Relaxed surfaces of LiZnBeAlS4 (Pc)

Miller indices refer to the conventional cell with roughly a = 6.1 Å, b = 6.4 Å, c = 9.6 Å, beta = 129.2°. A slab's termination, or an adsorbate's site, needn't be the most stable one. Unless it was free, the lattice is the bulk crystal's, which may come from another functional.

A (011) slab (6 Al, 6 Be, 6 Li, 24 S and 6 Zn atoms), relaxed in r2SCAN with the first 16 atoms held:
48
Lattice="6.0805 0 0 0.0199 9.8387 0 0 0 27.8884" pbc="T T F"
Li 3.032 4.806 11.891
S 0.632 4.712 11.981
Be 6.061 2.69 12.305
S 3.934 2.663 12.37
S 0.903 8.209 13.101
Be 3.03 8.277 13.084
S 3.809 6.355 13.545
Al 6.07 6.208 13.555
S 0.759 1.94 14.134
Al 3.02 1.907 14.277
S 3.732 9.622 14.567
Zn 6.071 9.639 14.697
Zn 3.02 5.469 15.572
S 0.682 5.595 15.609
Li 6.062 3.336 15.918
S 3.662 3.232 15.997
Li 2.938 0.54 7.123
S 0.573 0.556 7.128
S 3.952 8.283 7.428
Be 5.841 8.731 7.887
S 0.919 4.077 8.165
Al 0.037 2.059 8.656
S 3.811 2.176 8.691
Be 2.833 3.951 8.772
S 0.765 7.58 9.268
Al 3.036 7.626 9.316
S 3.736 5.485 9.718
Zn 6.08 5.435 9.807
Zn 3.019 1.256 10.739
S 0.682 1.455 10.747
S 3.679 8.879 11.122
Li 6.09 9.017 11.066
Li 3.039 8.965 16.742
S 0.623 8.901 16.848
Be 6.06 6.902 17.149
S 3.932 6.803 17.233
S 0.881 2.491 17.95
Be 3.008 2.625 17.978
S 3.776 0.696 18.417
Al 6.038 0.488 18.519
Zn 5.834 4.135 18.982
S 0.761 6.16 18.998
Al 3.055 6.061 19.188
S 3.672 3.911 19.522
Zn 2.756 9.278 20.048
S 0.646 9.821 20.553
Li 5.933 7.617 20.725
S 3.59 7.368 20.891

A (010) slab (4 Al, 4 Be, 4 Li, 16 S and 4 Zn atoms), relaxed in r2SCAN:
32
Lattice="6.0805 0 0 0.0199 7.4721 0 0 0 25.0319" pbc="T T F"
S 3.693 5.641 6.946
S 3.956 1.812 7.152
Zn 5.784 5.587 7.624
Be 5.826 1.816 7.727
S 0.81 0.086 8.023
Al 3.145 7.456 8.086
Li 3.117 3.734 8.194
S 0.688 3.588 8.306
S 3.733 7.35 10.321
Li 0.048 0.008 10.369
Al 0.055 3.724 10.501
S 3.878 3.844 10.516
S 0.974 5.55 11.406
Be 3.11 5.612 11.401
Zn 3.106 1.841 11.463
S 0.759 1.915 11.618
S 3.809 5.651 13.414
S 4.004 1.814 13.626
Be 0.06 1.876 13.631
Zn 0.076 5.577 13.569
S 0.828 0.108 14.516
Al 3.105 7.46 14.531
S 0.683 3.614 14.711
Li 3.099 3.744 14.663
S 3.739 7.324 16.726
Li 0.087 7.47 16.838
Al 0.095 3.72 16.946
S 3.86 3.822 17.009
Be 2.796 5.552 17.305
Zn 2.734 1.851 17.408
S 0.926 5.548 17.879
S 0.643 1.905 18.086

A (001) slab (4 Al, 4 Be, 4 Li, 16 S and 4 Zn atoms), relaxed in r2SCAN with the first 16 atoms held:
32
Lattice="6.0805 0 0 0 6.4005 0 0 0 27.3156" pbc="T T F"
Be 3.01 2.113 10.824
S 3.712 4.115 10.766
Zn 6.051 4.224 10.838
S 0.884 2.082 10.886
S 3.789 1.213 12.583
Al 6.05 1.125 12.701
Li 3.012 5.35 12.683
S 0.612 5.357 12.813
S 0.662 2.286 14.502
Zn 3.001 2.176 14.574
S 3.914 4.319 14.622
Be 6.041 4.287 14.56
S 0.739 5.188 16.319
Li 6.043 1.051 16.419
Al 3 5.275 16.437
S 3.642 1.044 16.55
S 0.627 2.241 6.79
S 3.957 4.315 7.112
Zn 2.71 2.423 7.483
Be 5.931 3.882 7.528
Li 0.014 1.087 8.779
S 0.765 5.188 8.848
Al 3.049 5.27 8.932
S 3.676 1.046 9.09
Be 3.029 2.083 18.338
S 3.668 4.123 18.253
Zn 6.012 4.23 18.333
S 0.875 2.102 18.399
Al 5.792 0.775 19.715
S 3.738 1.293 20.127
Li 2.875 5.464 20.107
S 0.511 5.274 20.33

A (032) slab (12 Al, 12 Be, 12 Li, 48 S and 12 Zn atoms), relaxed in r2SCAN with the first 57 atoms held:
96
Lattice="6.0805 0 0 0.0596 25.814 0 0 0 27.1231" pbc="T T F"
Be 6.1 16.577 10.744
Li 3.072 18.734 10.735
Al 6.09 10.134 10.781
S 3.829 10.28 10.799
S 3.973 16.538 10.802
S 0.672 18.623 10.806
S 3.722 22.903 10.767
Zn 3.08 25.18 10.77
S 0.742 25.297 10.83
S 3.752 13.297 12.418
S 0.799 15.496 12.398
Zn 6.091 13.289 12.549
Al 3.059 15.437 12.532
Be 6.061 0.426 12.596
Li 3.032 2.582 12.588
S 3.682 6.752 12.619
Li 6.082 6.869 12.56
Zn 3.04 9.029 12.623
Al 6.11 19.797 12.634
S 0.943 21.847 12.565
Be 3.07 21.917 12.561
S 3.934 0.387 12.655
S 0.632 2.472 12.659
S 0.702 9.145 12.682
S 3.849 19.943 12.651
S 3.772 22.96 14.271
S 0.818 25.158 14.251
S 0.903 5.696 14.417
Be 3.03 5.766 14.414
Be 6.08 10.088 14.449
Li 3.052 12.245 14.441
Li 6.102 16.531 14.413
Zn 6.11 22.951 14.401
Al 3.079 25.099 14.385
Al 6.07 3.646 14.487
S 3.809 3.791 14.504
S 3.954 10.049 14.507
S 0.652 12.135 14.512
S 3.702 16.414 14.472
Zn 3.06 18.692 14.476
S 0.722 18.808 14.535
S 3.732 6.808 16.123
S 0.779 9.007 16.103
Al 3.04 8.948 16.238
S 3.662 0.263 16.325
Li 6.062 0.38 16.266
Zn 3.02 2.54 16.328
Zn 6.071 6.8 16.254
Al 6.09 13.308 16.339
S 0.923 15.358 16.27
Be 3.05 15.428 16.266
Be 6.1 19.751 16.302
Li 3.072 21.908 16.293
S 0.682 2.657 16.388
S 3.829 13.454 16.357
S 3.973 19.712 16.36
S 0.672 21.797 16.364
S 3.982 22.992 7.057
S 0.629 25.113 7.111
Li 2.989 25.087 7.125
Be 5.868 23.338 7.552
S 0.83 21.923 8.639
S 3.68 19.728 8.684
S 0.922 2.567 8.792
Al 3.135 21.877 8.77
Al 0.045 0.485 8.893
S 3.818 0.631 8.94
S 3.95 6.841 8.876
Li 2.942 8.948 8.958
S 0.578 8.972 8.987
Zn 5.785 20.041 9.222
Be 2.837 2.347 9.366
Be 5.84 7.187 9.409
S 0.766 5.796 10.548
S 3.738 3.67 10.599
Al 3.04 5.844 10.612
Zn 6.086 3.576 10.664
S 0.903 12.219 10.673
Li 0.056 23.02 10.695
Be 2.821 11.989 11.21
Zn 5.851 16.746 17.609
Zn 2.772 11.914 17.724
Be 2.797 24.793 17.699
Li 5.937 10.228 18.015
S 3.692 16.409 18.046
S 0.797 18.714 17.982
Al 3.095 18.593 18.13
S 0.913 25.073 18.143
S 3.609 9.878 18.172
S 0.662 12.403 18.255
Al 0.088 23.015 18.251
S 3.857 23.158 18.266
Zn 2.764 21.583 19.573
Li 5.945 19.863 19.915
S 3.615 19.553 20.049
S 0.665 22.036 20.147
